Relaxed surfaces of Zr8N7 (Fm-3m)

Miller indices refer to the conventional cell with roughly a = 9.2 Å. A slab's termination, or an adsorbate's site, needn't be the most stable one. Unless it was free, the lattice is the bulk crystal's, which may come from another functional.

A (100) slab (21 N and 24 Zr atoms), relaxed in r2SCAN with the first 15 atoms held:
45
Lattice="6.4896 0 0 0 6.4896 0 0 0 26.5165" pbc="T T F"
N 0 0 12.089
N 3.245 0 12.089
Zr 1.591 1.591 12.089
Zr 4.899 1.591 12.089
N 0 3.245 12.089
Zr 1.591 4.899 12.089
Zr 4.899 4.899 12.089
Zr 0 0 14.339
Zr 3.245 0 14.383
N 1.622 1.622 14.383
N 4.867 1.622 14.383
Zr 0 3.245 14.383
Zr 3.245 3.245 14.428
N 1.622 4.867 14.383
N 4.867 4.867 14.383
N 3.245 0 7.438
N 0 3.245 7.438
N 3.245 3.245 7.493
Zr 1.67 1.67 7.601
Zr 4.819 1.67 7.601
Zr 1.67 4.819 7.601
Zr 4.819 4.819 7.601
Zr 0 0 9.838
Zr 3.245 0 9.815
N 1.623 1.623 9.769
N 4.866 1.623 9.769
Zr 0 3.245 9.815
Zr 3.245 3.245 9.782
N 1.623 4.866 9.769
N 4.866 4.866 9.769
N 3.245 0 16.657
Zr 1.627 1.627 16.673
Zr 4.863 1.627 16.673
N 0 3.245 16.657
N 3.245 3.245 16.686
Zr 1.627 4.863 16.673
Zr 4.863 4.863 16.673
Zr 3.245 0 18.84
Zr 0 3.245 18.84
Zr 0 0 18.9
Zr 3.245 3.245 18.877
N 1.635 1.635 19.043
N 4.855 1.635 19.043
N 1.635 4.855 19.043
N 4.855 4.855 19.043
